Relaxed crystal structures

AgMgGaSe3 (I-42d), relaxed in r2SCAN+rVV10:
{"group": "I-42d", "cell": {"a": 5.978, "c": 33.496}, "sites": [["Mg", "4a", 0, 0, 0], ["Mg", "4b", 0, 0, 0.5], ["Ag", "8c", 0, 0, 0.1696], ["Ga", "8c", 0, 0, 0.3359], ["Se", "8d", 0.2685, 0.25, 0.125], ["Se", "16e", 0.2699, 0.7744, 0.0426]]}
